Relaxed structures: amorphous SiO2/HfO2 with an oxide layer of 75% Y and 25% Ag

Each slab has the added oxide between SiO2 below and HfO2 above. Learned potentials melted, quenched and relaxed it. DFT then relaxed only its middle, for up to 12 steps.

A slab (Ag2Hf24O106Si24Y6), relaxed in r2SCAN:
162
Lattice="10.5 0 0 0 10.5 0 0 0 29" pbc="T T F"
O 6.418 1.572 5.335
O 4.098 6.416 5.336
O 6.151 4.342 5.361
O 1.29 6.825 5.38
O 8.534 3.008 5.508
O 9.166 7.465 5.481
O 7.341 9.453 5.642
O 0.769 2.7 5.907
Si 6.956 3.012 5.904
O 6.619 6.899 5.912
O 4.811 10.078 5.9
O 10.021 4.987 5.97
Si 5.498 5.743 5.968
Si 6.309 0.128 6.094
Si 10.364 6.546 6.111
Si 2.75 7.057 6.075
Si 7.791 7.989 6.195
Si 9.867 3.431 6.316
O 2.774 8.665 6.306
O 2.642 0.963 6.365
Si 3.431 10.082 6.729
Si 2.055 2.389 6.863
O 3.116 3.634 6.884
O 6.863 2.955 7.538
O 5.06 5.32 7.475
O 2.64 6.227 7.469
O 6.517 0.387 7.679
O 10.346 6.828 7.722
Si 3.524 4.917 7.828
O 8.091 8.083 7.803
O 9.66 3.035 7.89
O 3.594 10.123 8.335
O 1.585 2.335 8.421
Si 6.589 1.735 8.565
Si 9.029 7.041 8.642
O 8.13 5.674 8.816
Si 0.201 2.837 9.134
O 5.183 1.976 9.31
O 3.393 4.545 9.379
O 7.713 1.534 9.713
O 0.105 4.295 9.904
Si 3.692 9.706 9.924
O 5.96 4.545 10.045
Si 7.204 5.551 10.13
O 9.503 7.651 10.056
O 5.124 8.989 10.066
O 10.445 1.773 10.322
O 6.722 7.029 10.5
Si 4.443 4.46 10.592
O 2.601 8.786 10.701
O 3.644 0.573 10.816
Si 4.778 1.689 10.854
O 7.458 9.636 10.895
Si 7.542 0.729 11.122
Si 6.3 8.488 11.064
O 8.211 4.918 11.232
Si 9.819 4.67 11.276
O 4.221 3.087 11.441
O 4.204 5.674 11.597
O 6.085 1.229 11.719
Si 9.785 7.615 11.657
Si 10.186 1.859 11.947
O 10.444 6.058 11.871
O 8.727 1.127 12.132
O 0.482 8.581 12.158
O 9.996 3.47 12.326
Si 2.124 8.629 12.278
O 8.548 7.715 12.619
O 5.851 8.275 12.589
O 2.418 7.087 12.841
O 0.831 1.394 12.91
Si 3.357 5.751 12.967
O 2.22 4.635 13.248
O 2.724 9.572 13.401
Y 7.034 6.867 13.953
Ag 5.878 9.844 14
Y 0.528 5.973 14.141
O 4.419 5.79 14.188
Y 1.789 2.655 14.4
O 8.897 5.814 14.559
Ag 6.059 2.135 14.905
O 0.231 4.042 15.281
Y 3.213 9.705 15.545
O 6.949 3.855 15.559
O 5.16 0.413 15.683
O 1.635 6.991 15.785
O 7.063 7.878 15.767
O 1.871 1.05 15.853
O 4.379 7.844 15.912
O 2.685 4.152 15.982
Hf 8.725 4.491 16.013
Hf 3.488 6.094 16.026
Hf 1.063 4.207 17.249
O 9.685 3.034 17.368
O 7.694 5.493 17.386
Hf 6.115 7.906 17.423
O 10.197 5.838 17.485
O 2.113 9.233 17.471
O 4.557 2.337 17.636
O 4.912 5.986 17.602
O 10.068 9.143 17.627
Y 0.829 0.622 17.708
Hf 5.784 0.686 17.671
O 4.703 9.438 17.731
Y 6.084 4.011 17.875
O 2.269 5.743 17.946
Hf 0.915 7.577 17.882
O 7.223 9.752 17.945
O 7.223 2.023 18.123
O 1.731 2.766 18.388
O 7.556 7.509 18.984
Hf 8.761 5.823 19.13
Hf 8.759 9.208 19.113
Hf 8.82 2.627 19.205
Hf 3.384 9.365 19.23
Hf 3.432 2.258 19.262
Hf 3.688 6.095 19.311
O 2.28 0.534 19.373
O 9.668 0.687 19.488
O 7.523 4.201 19.545
O 2.261 7.668 19.455
O 4.856 0.662 19.647
O 4.458 4.164 19.642
O 10.071 7.549 19.63
O 10.11 4.218 19.713
O 4.83 7.701 19.688
O 3.608 2.41 21.337
O 8.858 2.41 21.34
O 3.608 5.912 21.337
O 8.858 5.91 21.34
O 3.609 9.41 21.337
O 8.858 9.408 21.339
O 0.885 2.407 21.54
O 6.137 2.409 21.535
O 0.886 5.906 21.538
O 6.137 5.908 21.534
O 0.886 9.407 21.537
O 6.136 9.409 21.534
Hf 5.025 0.66 21.822
Hf 10.275 0.655 21.824
Hf 5.025 4.16 21.82
Hf 10.274 4.156 21.825
Hf 5.024 7.659 21.82
Hf 10.274 7.656 21.825
Hf 2.361 2.406 22.924
Hf 7.61 2.408 22.925
Hf 2.361 5.906 22.924
Hf 7.611 5.908 22.925
Hf 2.362 9.405 22.924
Hf 7.609 9.408 22.924
O 1.216 0.655 23.35
O 3.658 0.658 23.294
O 6.465 0.659 23.346
O 8.907 0.657 23.297
O 3.656 4.158 23.293
O 6.465 4.16 23.348
O 8.906 4.16 23.298
O 1.218 7.656 23.349
O 3.658 7.659 23.296
O 6.466 7.659 23.346
O 8.907 7.659 23.299
O 1.216 4.157 23.352

A slab (Ag2Hf24O106Si24Y6), relaxed in r2SCAN:
162
Lattice="10.5 0 0 0 10.5 0 0 0 29" pbc="T T F"
O 2.559 4.74 5.286
O 4.433 6.752 5.3
O 5.259 4.156 5.356
O 10.474 4.151 5.623
Si 4.066 5.213 5.734
O 2.59 8.597 5.732
O 5.955 1.586 5.84
O 5.133 9.379 5.796
O 7.864 3.404 6.033
O 10.284 9.016 6.011
Si 4.122 8.143 6.139
Si 6.244 3.152 6.22
Si 1.242 4.993 6.237
O 0.971 6.608 6.269
O 7.634 10.082 6.297
Si 1.165 8.214 6.44
Si 6.064 0.06 6.454
Si 9.262 3.897 6.698
Si 8.955 9.348 6.936
O 3.843 5.244 7.333
O 9.126 5.378 7.34
O 8.441 7.936 7.51
O 4.256 7.725 7.737
O 5.896 3.523 7.766
O 1.379 4.453 7.789
O 9.848 2.943 7.912
O 5.434 0.229 7.954
O 1.408 8.662 7.973
O 6.817 6.023 8.113
Si 8.358 6.497 8.19
O 9.446 10.3 8.15
Si 3.867 6.323 8.527
Si 6.134 4.733 8.827
Si 0.545 3.571 8.887
O 7.517 1.414 9.137
O 2.51 6.684 9.268
Si 6.176 0.453 9.385
Si 8.577 0.208 9.456
O 4.893 5.534 9.533
Si 1.983 8.236 9.49
O 1.606 2.644 9.65
O 7.269 9.658 9.733
O 7.309 4.215 9.832
O 8.78 6.422 9.761
O 10.134 4.251 10.04
O 3.017 9.309 10.037
Si 8.688 4.893 10.385
O 5.197 0.758 10.569
O 9.493 0.332 10.781
O 1.107 7.886 10.917
Si 2.264 2.958 11.076
O 3.658 3.838 11.068
Ag 7.068 8.117 11.335
Y 3.618 10.463 11.751
O 2.334 1.679 11.995
O 8.504 4.835 11.958
O 3.125 6.406 11.975
O 1.546 4.1 12.105
O 7.607 1.422 12.241
Si 8.887 0.457 12.314
Si 3.1 4.83 12.271
Si 1.974 7.554 12.27
O 6.601 6.612 12.862
O 2.647 8.84 12.977
O 8.575 9.517 12.988
Si 7.757 5.563 13.199
O 9.978 1.252 13.322
O 1.128 6.913 13.53
O 3.501 4.355 13.743
O 4.821 0.834 13.757
Y 6.577 2.219 13.8
O 9.011 6.265 13.963
Y 1.765 2.875 14.141
O 7.357 4.319 14.218
O 2.216 0.723 14.364
Ag 4.862 6.431 14.498
Y 8.748 8.277 14.793
Si 9.613 1.027 14.924
Si 3.742 0.741 14.963
Si 1.364 6.326 15.057
O 8.036 1.37 15.168
O 0.871 4.791 15.214
Y 1.802 9.207 15.186
O 10.135 10.036 15.336
O 2.813 6.961 15.578
O 0.051 2.154 15.706
Y 8.979 4.979 15.735
O 3.71 2.185 15.774
O 0.194 7.252 15.84
O 7.41 6.952 15.927
O 3.747 9.943 15.903
O 8.755 3.345 17.485
O 1.77 8.723 17.501
O 5.565 3.237 17.634
O 5.24 5.991 17.626
O 5.39 8.46 17.6
O 8.885 8.491 17.615
O 5.564 0.734 17.699
O 1.889 1.132 17.726
O 9.075 5.935 17.705
O 8.87 0.779 17.756
Hf 3.901 1.936 17.773
Hf 0.007 1.956 17.81
O 1.847 6.12 17.789
Hf 7.06 7.301 17.824
Hf 3.619 7.354 17.782
Hf 0.136 7.403 18.006
Hf 7.182 2.047 18.081
O 0.325 3.586 18.944
O 3.435 3.567 18.903
Hf 5.384 4.67 19.105
Hf 1.894 10.04 19.131
Hf 8.902 4.636 19.198
Hf 5.393 9.824 19.163
Hf 8.867 9.849 19.206
Hf 1.913 4.839 19.268
O 3.565 8.757 19.286
O 7.134 8.762 19.412
O 7.196 3.481 19.518
O 7.144 5.987 19.511
O 0.173 8.82 19.462
O 0.135 0.836 19.612
O 3.698 0.78 19.581
O 3.673 6.058 19.636
O 7.167 0.781 19.687
O 0.116 6.056 19.697
O 1.901 4.897 21.303
O 5.402 4.897 21.303
O 8.903 4.897 21.302
O 1.902 10.146 21.304
O 5.401 10.146 21.304
O 8.904 10.146 21.305
O 1.902 2.171 21.497
O 5.402 2.172 21.499
O 8.9 2.172 21.496
O 1.901 7.423 21.495
O 5.402 7.423 21.498
O 8.901 7.423 21.496
Hf 0.15 1.057 21.786
Hf 3.651 1.057 21.787
Hf 7.151 1.057 21.788
Hf 0.151 6.307 21.785
Hf 3.651 6.308 21.785
Hf 7.151 6.308 21.786
Hf 1.902 3.643 22.886
Hf 5.402 3.644 22.886
Hf 8.901 3.644 22.886
Hf 1.902 8.893 22.887
Hf 5.402 8.893 22.888
Hf 8.903 8.893 22.888
O 0.151 2.496 23.309
O 3.652 2.496 23.312
O 7.151 2.495 23.314
O 0.15 4.938 23.259
O 3.651 4.937 23.259
O 7.153 4.937 23.259
O 0.152 7.745 23.311
O 3.651 7.745 23.311
O 7.152 7.745 23.313
O 0.152 10.188 23.262
O 3.651 10.187 23.262
O 7.151 10.186 23.262

A slab (Ag2Hf24O106Si24Y6), relaxed in r2SCAN:
162
Lattice="10.5 0 0 0 10.5 0 0 0 29" pbc="T T F"
O 8.712 0.802 5.285
O 0.924 1.578 5.399
O 3.072 6.178 5.441
O 3.571 0.845 5.452
O 9.361 3.34 5.527
O 2.744 3.464 5.54
O 8.337 8.736 5.726
O 6.132 10.405 5.683
O 0.664 5.128 5.848
Si 9.87 1.815 5.864
O 8.807 6.131 5.936
O 4.128 8.732 5.91
Si 2.43 1.911 5.969
Si 7.721 10.218 6.028
Si 2.249 4.91 6.089
Si 4.583 10.281 6.21
Si 9.651 4.77 6.27
Si 3.612 7.319 6.497
Si 8.448 7.494 6.766
O 4.711 6.505 7.375
O 9.931 1.533 7.468
O 7.008 7.413 7.46
O 2.352 7.602 7.506
O 2.51 1.845 7.596
O 7.852 10.403 7.641
O 2.392 4.998 7.714
O 4.439 0.126 7.813
O 9.295 4.494 7.843
O 9.434 7.773 8.044
O 7.606 2.42 8.137
O 6.715 4.896 8.225
Si 6.062 6.389 8.235
Si 8.604 1.15 8.322
Si 2.115 6.365 8.545
Si 3.667 1.329 8.614
Si 7.96 3.932 8.595
O 4.771 2.489 8.99
O 0.687 6.735 9.229
Si 10.227 8.039 9.385
O 0.495 9.501 9.558
O 8.947 0.686 9.835
O 5.876 6.808 9.782
O 3.32 0.521 10.025
O 2.844 6.128 10.036
O 8.028 3.712 10.161
Si 10.431 0.192 10.53
O 0.813 1.537 10.537
Y 6.048 2.819 10.644
O 9.136 8.063 10.552
O 1.593 3.984 10.81
O 5.861 0.553 10.996
O 4.565 8.757 10.957
Si 4.387 10.363 11.05
Si 5.598 7.509 11.213
Si 1.925 5.515 11.275
Si 1.013 2.725 11.616
Y 7.806 10.049 11.62
O 0.617 6.258 11.882
O 6.948 8.068 11.92
O 9.919 10.294 11.984
O 4.951 3.774 12.159
Y 8.999 6.709 12.22
O 7.981 4.912 12.306
O 5.03 6.475 12.288
O 10.16 3.201 12.372
O 3.83 0.157 12.582
O 7.782 2.115 12.6
O 2.824 5.339 12.648
Si 8.607 3.526 12.686
O 2.041 2.198 12.772
Si 4.44 5.079 12.892
Si 2.759 0.991 13.54
O 7.344 10.237 13.827
O 1.606 10.428 14.075
Ag 1.195 6.092 14.213
O 8.557 3.625 14.429
O 4.653 5.161 14.494
O 8.889 6.366 14.473
Hf 8.103 1.461 14.62
Ag 8.075 8.336 14.747
O 3.502 8.679 14.711
Y 5.213 10.209 14.703
O 3.664 1.255 14.83
Si 2.06 9.287 15.134
Si 8.921 5.003 15.349
O 0.987 8.107 15.448
O 9.713 1.14 15.533
Y 4.232 6.815 15.627
O 6.487 1.287 15.799
O 10.497 4.81 15.771
O 5.942 8.381 15.898
O 7.782 5.024 16.534
O 2.166 9.894 16.68
Y 0.882 1.343 16.9
O 2.561 6.524 17.222
O 2.233 3.222 17.266
Hf 1.002 8.247 17.545
O 4.723 10.156 17.522
O 4.887 3.169 17.566
Hf 0.944 4.722 17.605
O 10.277 9.877 17.641
Hf 5.924 1.38 17.718
O 10.199 3.096 17.673
O 5.259 6.492 17.66
O 10.362 6.59 17.676
Hf 6.319 4.635 17.926
Hf 6.1 8.575 17.865
O 7.304 2.727 18.236
O 7.198 10.372 18.321
O 7.867 7.983 18.541
O 2.299 1.238 18.946
Hf 3.388 3.076 18.969
Hf 3.613 6.499 19.046
O 2.413 8.377 19.037
Hf 8.995 9.918 19.108
Hf 3.444 10.153 19.128
Hf 8.982 3.149 19.174
O 2.384 4.868 19.228
Hf 9.056 6.529 19.177
O 7.709 5.001 19.288
O 4.835 1.325 19.567
O 9.72 1.27 19.603
O 4.907 4.802 19.571
O 10.253 4.8 19.574
O 4.928 8.328 19.551
O 10.168 8.276 19.669
O 3.696 3.046 21.246
O 8.95 3.064 21.245
O 8.953 6.564 21.244
O 3.701 6.535 21.251
O 3.695 10.059 21.255
O 8.947 10.053 21.253
O 0.972 3.057 21.447
O 6.224 3.055 21.433
O 0.98 6.558 21.444
O 6.226 6.552 21.435
O 6.219 10.056 21.449
O 0.974 10.055 21.459
Hf 5.104 1.307 21.735
Hf 10.361 1.307 21.738
Hf 5.105 4.802 21.729
Hf 10.36 4.81 21.731
Hf 5.112 8.301 21.733
Hf 10.36 8.305 21.742
Hf 2.444 3.053 22.834
Hf 7.689 3.06 22.826
Hf 2.444 6.549 22.836
Hf 7.694 6.555 22.826
Hf 2.445 10.053 22.843
Hf 7.692 10.057 22.834
O 3.735 1.306 23.211
O 8.98 1.314 23.2
O 3.734 4.793 23.206
O 8.981 4.814 23.196
O 3.736 8.297 23.2
O 8.984 8.306 23.209
O 1.294 1.308 23.268
O 6.542 1.312 23.258
O 1.291 4.808 23.263
O 6.539 4.806 23.255
O 1.296 8.3 23.273
O 6.545 8.303 23.257

A slab (Ag2Hf24O106Si24Y6), relaxed in r2SCAN:
162
Lattice="10.5 0 0 0 10.5 0 0 0 29" pbc="T T F"
O 7.79 6.24 5.332
O 10.41 6.859 5.322
O 4.939 6.402 5.384
O 6.233 4.165 5.557
O 9.533 4.225 5.662
O 2.525 7.428 5.707
O 0.733 9.463 5.693
O 2.498 0.951 5.872
Si 6.339 5.727 5.887
Si 9.263 5.832 5.915
O 10.414 1.648 5.978
O 7.831 2.153 5.954
Si 0.988 7.881 6.042
O 5.089 1.95 6.116
Si 1.001 0.464 6.32
Si 6.422 2.822 6.425
Si 9.294 2.764 6.388
Si 3.802 6.824 6.499
Si 3.625 1.691 6.784
O 2.949 3.075 7.27
O 3.467 5.588 7.532
O 6.349 5.993 7.494
O 9.305 6.053 7.539
O 4.55 7.909 7.464
O 0.857 7.606 7.645
O 0.977 0.293 7.926
O 1.061 4.887 7.881
O 3.947 0.714 8.017
O 9.174 3.035 8.011
O 6.599 3.22 8.011
O 7.126 8.416 7.969
Si 2.572 4.368 8.144
Si 5.906 7.375 8.199
Si 0.24 6.236 8.274
O 9.079 9.995 8.657
O 6.504 0.295 8.762
Si 7.905 3.385 8.989
Si 7.565 9.588 8.988
Si 0.059 10.407 9.182
Si 4.899 0.438 9.292
O 3.023 4.409 9.708
O 5.805 6.997 9.746
O 4.384 9.443 9.695
O 7.987 4.824 9.802
O 0.177 6.199 9.861
O 0.003 1.2 10.087
O 0.684 9.229 10.108
O 3.169 7.048 10.211
O 7.89 2.323 10.254
O 4.567 1.438 10.55
O 7.4 8.952 10.519
O 0.443 3.494 10.604
Si 3.78 8.422 10.759
Si 3.208 5.539 10.895
Si 0.407 5.026 10.967
Si 6.475 7.707 11.02
Si 0.543 1.946 11.421
Si 8.065 5.199 11.388
O 2.187 2.054 11.701
O 1.784 5.409 11.744
O 2.686 9.116 11.748
Si 1.026 9.325 11.696
O 7.319 6.579 11.807
O 5.115 8.242 11.79
Si 8.115 2.386 11.878
O 9.605 5.349 11.922
O 4.443 5.429 11.859
Si 3.766 1.787 12
O 7.528 3.926 12.254
O 0.596 0.255 12.371
O 9.683 2.314 12.355
O 0.297 8.274 12.647
O 7.303 1.364 12.79
O 4.412 2.962 12.944
O 4.115 0.546 13.013
Ag 0.508 6.078 13.653
O 2.872 7.101 13.849
Y 4.128 8.985 13.759
Y 4.66 5.122 13.98
Y 5.751 1.624 14.22
Y 9.977 9.495 14.263
O 5.443 7.231 14.432
Ag 8.337 4.04 14.55
O 8.346 8.245 14.968
O 5.839 9.947 14.994
O 6.176 3.686 15.125
O 0.391 7.574 15.406
Hf 2.342 7.109 15.672
Hf 6.454 8.181 15.726
O 10.067 4.848 15.759
O 3.227 8.948 15.803
O 3.323 5.352 15.926
O 7.252 6.258 16.243
Hf 9.187 6.72 16.176
O 10.484 10.262 16.172
Y 6.99 4.325 17.318
O 1.501 2.746 17.537
O 8.693 2.862 17.55
O 5.243 8.107 17.511
Hf 10.385 4.008 17.599
O 8.972 8.198 17.642
O 1.786 8.005 17.668
Hf 3.582 9.415 17.748
O 5.197 3.26 17.79
Y 3.243 4.171 17.778
Hf 0.161 9.477 17.893
O 4.461 0.586 17.956
O 9.166 5.61 18.065
O 1.292 5.333 18.298
O 1.946 10.432 18.474
O 6.971 0.677 18.944
O 6.792 5.872 18.979
O 10.115 0.501 19.095
O 3.701 5.863 19.122
Hf 5.343 1.858 19.193
Hf 1.498 1.708 19.258
Hf 8.512 1.77 19.264
Hf 1.906 6.897 19.321
Hf 5.315 7.111 19.281
Hf 8.515 7.101 19.296
O 3.317 2.708 19.691
O 10.425 3.068 19.687
O 0.001 7.969 19.727
O 3.513 8.386 19.682
O 6.993 3.114 19.788
O 6.964 8.289 19.817
O 1.696 1.822 21.393
O 5.194 1.821 21.393
O 8.695 1.821 21.395
O 1.693 7.071 21.395
O 5.195 7.071 21.397
O 8.695 7.071 21.397
O 1.698 4.347 21.587
O 5.195 4.346 21.59
O 8.696 4.345 21.593
O 1.696 9.597 21.59
O 5.198 9.596 21.589
O 8.695 9.595 21.594
Hf 3.446 3.232 21.878
Hf 6.944 3.233 21.878
Hf 10.447 3.233 21.878
Hf 3.446 8.483 21.878
Hf 6.945 8.482 21.883
Hf 10.446 8.482 21.881
Hf 1.697 0.569 22.977
Hf 5.196 0.567 22.977
Hf 8.695 0.568 22.978
Hf 1.697 5.817 22.977
Hf 5.195 5.817 22.979
Hf 8.697 5.817 22.979
O 3.445 1.86 23.35
O 6.942 1.859 23.349
O 10.446 1.859 23.348
O 3.442 7.11 23.349
O 3.446 4.67 23.406
O 6.944 4.67 23.403
O 10.449 4.667 23.403
O 6.945 7.11 23.354
O 10.446 7.107 23.352
O 3.447 9.92 23.403
O 6.945 9.92 23.408
O 10.446 9.92 23.404

A slab (Ag2Hf24O106Si24Y6), relaxed in r2SCAN:
162
Lattice="10.5 0 0 0 10.5 0 0 0 29" pbc="T T F"
O 8.519 3.264 5.331
O 7.074 5.351 5.26
O 4.987 6.878 5.42
O 9.658 9.838 5.452
O 0.181 1.954 5.6
O 0.359 4.674 5.612
O 10.15 7.222 5.623
O 5.812 2.971 5.698
O 3.707 4.437 5.735
O 2.232 6.563 5.69
O 7.643 7.976 5.701
Si 7.146 3.866 5.929
Si 6.57 6.749 5.911
Si 9.993 3.36 6.023
Si 3.713 6.039 6.083
Si 9.18 8.419 6.127
Si 0.732 6.16 6.191
Si 0.029 0.477 6.251
O 3.584 1.677 6.343
Si 4.358 3.107 6.432
O 1.559 10.446 6.46
Si 2.772 0.63 7.302
O 6.54 6.491 7.499
O 9.819 3.483 7.634
O 7.267 3.893 7.553
O 9.779 0.637 7.696
O 3.912 6.239 7.687
O 9.44 8.628 7.747
O 0.684 6.24 7.822
O 3.672 9.899 7.903
O 4.418 3.445 8.002
O 2.139 1.494 8.53
Si 8.556 4.02 8.508
Si 5.299 6.483 8.511
O 8.817 5.601 8.831
Si 9.726 9.904 8.772
Si 10.177 6.409 9.135
O 5.225 7.992 9.114
Ag 1.982 4.159 9.153
Si 4.182 9.219 9.304
O 5.58 5.237 9.509
Si 4.84 3.751 9.588
O 0.596 10.101 9.559
O 8.41 10.265 9.64
O 8.68 3.237 9.922
O 9.698 7.789 9.923
Si 1.478 0.92 9.953
O 5.757 2.465 10.072
O 2.916 8.539 10.074
O 4.826 10.441 10.12
O 0.565 5.667 10.278
O 0.642 2.224 10.386
O 3.659 3.903 10.639
Si 5.348 1.182 11.045
Si 9.759 2.775 11.059
Si 8.196 0.113 11.186
O 2.327 0.228 11.178
Si 9.78 8.079 11.549
Si 2.254 9.06 11.469
O 6.735 0.52 11.635
O 9.112 1.397 11.681
O 0.749 8.618 11.745
Si 0.316 5.519 11.918
O 10.216 4.002 12.011
O 8.745 9.279 12.001
O 4.389 1.658 12.216
O 9.641 6.633 12.263
O 1.698 5.908 12.608
O 3.018 8.389 12.717
Y 4.406 3.851 13.103
O 0.893 0.478 13.417
O 6.393 4.688 13.507
O 4.15 6.112 13.502
Si 2.735 6.909 13.53
Hf 2.734 1.025 13.741
O 2.525 2.971 13.904
Y 9.315 0.746 14.042
O 9.018 2.86 14.26
O 4.479 0.404 14.661
Hf 6.021 6.343 14.722
O 6.318 8.284 14.761
O 2.084 7.102 14.938
O 5.316 2.967 15.087
Hf 7.339 3.526 15.113
O 7.472 0.723 15.358
O 2.224 1.152 15.749
Y 0.75 3.021 15.666
O 7.6 5.483 15.66
Hf 5.944 9.978 15.746
O 10.14 1.007 15.901
O 0.133 4.905 16.315
O 4.849 6.113 16.264
Hf 4.089 1.979 16.405
Y 1.97 5.986 16.824
O 2.712 3.593 16.886
O 7.805 2.995 17.015
O 4.657 0.134 17.175
Hf 1.148 0.309 17.327
Hf 8.552 0.894 17.366
O 2.382 9.247 17.465
O 7.136 9.895 17.519
Y 8.931 5.598 17.663
O 9.936 9.877 17.703
Si 5.162 6.082 17.885
O 0.157 2.089 17.979
O 5.151 2.652 17.952
O 6.506 5.187 18.171
O 0.588 6.73 18.279
O 2.802 1.451 18.425
O 3.698 5.497 18.408
O 5.363 7.577 18.425
O 8.308 7.408 18.634
Hf 3.493 10.121 18.899
Hf 6.736 3.35 19.012
Hf 3.299 3.484 18.998
O 8.258 1.801 19.192
Hf 6.907 8.764 19.2
Y 10.196 8.436 19.334
O 8.773 4.274 19.59
Ag 2.348 7.096 19.674
Hf 10.072 2.678 19.753
O 1.446 3.834 19.76
O 5.208 9.846 19.84
O 1.565 9.889 19.78
O 8.503 9.723 19.921
O 5.036 3.944 19.976
O 3.302 0.948 21.444
O 6.807 0.945 21.444
O 10.304 0.948 21.447
O 3.301 6.199 21.446
O 6.806 6.195 21.441
O 10.307 6.196 21.441
O 3.305 3.669 21.641
O 6.805 3.667 21.634
O 10.306 3.668 21.643
O 3.304 8.92 21.643
O 6.806 8.917 21.637
O 10.304 8.919 21.638
Hf 1.555 4.784 21.93
Hf 5.055 4.783 21.925
Hf 8.556 4.782 21.924
Hf 1.553 10.034 21.93
Hf 5.056 10.032 21.927
Hf 8.555 10.034 21.928
Hf 3.305 2.196 23.03
Hf 6.805 2.197 23.027
Hf 10.304 2.196 23.034
Hf 3.304 7.447 23.031
Hf 6.805 7.445 23.027
Hf 10.304 7.446 23.027
O 1.554 0.902 23.405
O 5.054 0.9 23.399
O 8.555 0.902 23.404
O 5.057 6.149 23.4
O 1.553 6.152 23.404
O 8.556 6.151 23.397
O 1.555 3.345 23.457
O 5.056 3.342 23.452
O 8.551 3.344 23.454
O 1.552 8.594 23.455
O 5.056 8.591 23.454
O 8.554 8.593 23.454

A slab (Ag2Hf24O106Si24Y6), relaxed in r2SCAN:
162
Lattice="10.5 0 0 0 10.5 0 0 0 29" pbc="T T F"
O 1.726 0.815 5.296
O 8.563 4.352 5.349
O 8.873 7.211 5.429
O 9.904 9.843 5.417
O 4.494 1.259 5.495
O 7.326 1.817 5.62
O 9.898 2.016 5.654
O 2.766 3.223 5.677
O 5.592 3.574 5.901
Si 0.227 0.651 5.958
Si 2.967 1.622 5.988
Si 8.563 2.838 6.035
Si 8.208 5.837 6.005
O 6.58 5.995 5.958
Si 5.797 2.002 6.163
O 1.761 5.754 6.182
Si 9.53 8.482 6.245
Si 2.728 4.519 6.631
Si 5.654 4.928 6.766
O 0.451 7.987 6.799
O 4.114 5.325 6.892
Si 1.43 6.865 7.333
O 8.553 8.902 7.458
O 0.432 0.506 7.574
O 2.876 1.287 7.582
O 8.455 3.114 7.649
O 8.64 5.703 7.576
O 5.712 1.647 7.734
O 2.188 3.916 8.046
O 2.737 7.598 7.963
O 6.353 4.644 8.213
Si 7.969 4.474 8.423
Si 1.719 0.686 8.557
O 0.811 6.047 8.585
O 6.681 10.021 8.876
Si 8.082 9.222 8.955
Si 6.089 1.01 9.172
Ag 9.437 1.565 9.266
Si 1.478 4.727 9.296
O 2.304 9.843 9.306
Si 2.854 8.315 9.401
O 7.928 7.695 9.572
O 1.366 1.664 9.723
O 4.413 8.239 9.81
O 9.138 9.981 9.855
O 6.983 2.186 9.963
O 8.143 4.973 9.964
O 0.27 4.063 10.175
O 4.919 0.701 10.284
O 2.684 5.147 10.323
Si 7.792 6.475 10.63
O 2.007 7.594 10.601
O 6.208 6.587 10.994
Si 5.127 7.747 11.194
Si 2.653 6.338 11.441
Y 2.241 0.872 11.53
Si 7.38 2.322 11.581
O 8.997 2.555 11.578
Si 10.441 3.35 11.632
Ag 9.789 8.498 11.564
Si 5.381 0.241 11.839
O 5.585 9.121 11.935
O 8.605 6.617 12.006
O 6.85 0.884 12.138
O 4.015 6.94 12.052
O 0.965 9.825 12.127
O 1.211 2.58 12.182
O 6.661 3.468 12.51
O 4.156 0.83 12.684
O 1.949 5.741 12.736
O 10.224 4.452 12.849
Si 1.067 4.871 13.738
Si 0.766 9.973 13.719
Si 6.022 3.567 14.056
Y 8.718 5.793 14.13
O 9.688 10.163 14.083
O 1.712 0.667 14.245
O 4.527 4.262 14.248
O 5.782 2.086 14.624
O 1.241 8.652 14.552
Y 3.369 1.946 14.695
O 1.739 3.753 14.698
O 6.975 4.554 14.922
O 0.407 5.821 14.86
O 8.556 7.485 15.299
O 4.04 10.323 15.494
Hf 9.395 9.149 15.734
O 3.592 7.359 15.823
Hf 4.2 5.519 15.867
O 9.24 4.245 16.025
Hf 2.617 9.089 15.999
Y 5.926 0.653 16.298
Hf 0.673 4.449 16.491
O 7.939 10.134 16.59
O 3.757 2.174 16.814
O 0.539 9.367 16.94
O 2.71 4.944 16.966
Hf 7.657 4.307 17.199
O 5.661 5.422 17.191
O 6.687 2.557 17.445
O 0.932 2.668 17.508
O 0.458 5.941 17.874
O 5.688 9.636 17.923
O 2.74 9.471 18.081
O 7.907 6.108 18.212
Hf 2.809 2.426 18.511
O 9.15 3.902 18.718
Y 7.811 9.702 18.81
O 9.635 0.537 18.936
Hf 0.723 9.559 18.932
Y 2.519 5.89 18.992
O 9.52 8.246 18.963
O 4.074 3.852 19.114
Hf 5.952 6.199 19.119
O 4.254 7.289 19.061
Hf 10.316 2.397 19.22
Hf 5.694 2.528 19.234
Hf 9.619 6.308 19.221
O 4.183 1.069 19.258
Hf 4.375 9.443 19.251
O 1.531 0.968 19.616
O 1.462 4.021 19.692
O 6.645 4.315 19.685
O 1.466 7.754 19.73
O 6.835 0.915 19.758
O 6.797 7.87 19.755
O 0.173 2.543 21.302
O 5.423 2.543 21.308
O 0.171 6.045 21.303
O 5.421 6.046 21.308
O 0.171 9.543 21.303
O 5.42 9.544 21.309
O 2.702 2.544 21.502
O 7.95 2.545 21.505
O 2.7 6.044 21.502
O 7.948 6.047 21.506
O 2.699 9.544 21.503
O 7.948 9.545 21.506
Hf 1.588 0.794 21.786
Hf 6.837 0.795 21.794
Hf 1.589 4.292 21.787
Hf 6.838 4.295 21.792
Hf 1.587 7.794 21.787
Hf 6.835 7.795 21.795
Hf 4.174 2.543 22.892
Hf 9.426 2.544 22.89
Hf 4.171 6.043 22.892
Hf 9.424 6.045 22.889
Hf 4.171 9.543 22.893
Hf 9.424 9.544 22.89
O 0.219 0.795 23.258
O 3.026 0.795 23.315
O 5.468 0.793 23.265
O 8.279 0.795 23.318
O 0.22 4.292 23.257
O 3.027 4.294 23.316
O 5.468 4.293 23.262
O 8.28 4.297 23.317
O 0.219 7.794 23.26
O 3.026 7.794 23.314
O 5.467 7.794 23.267
O 8.279 7.796 23.319
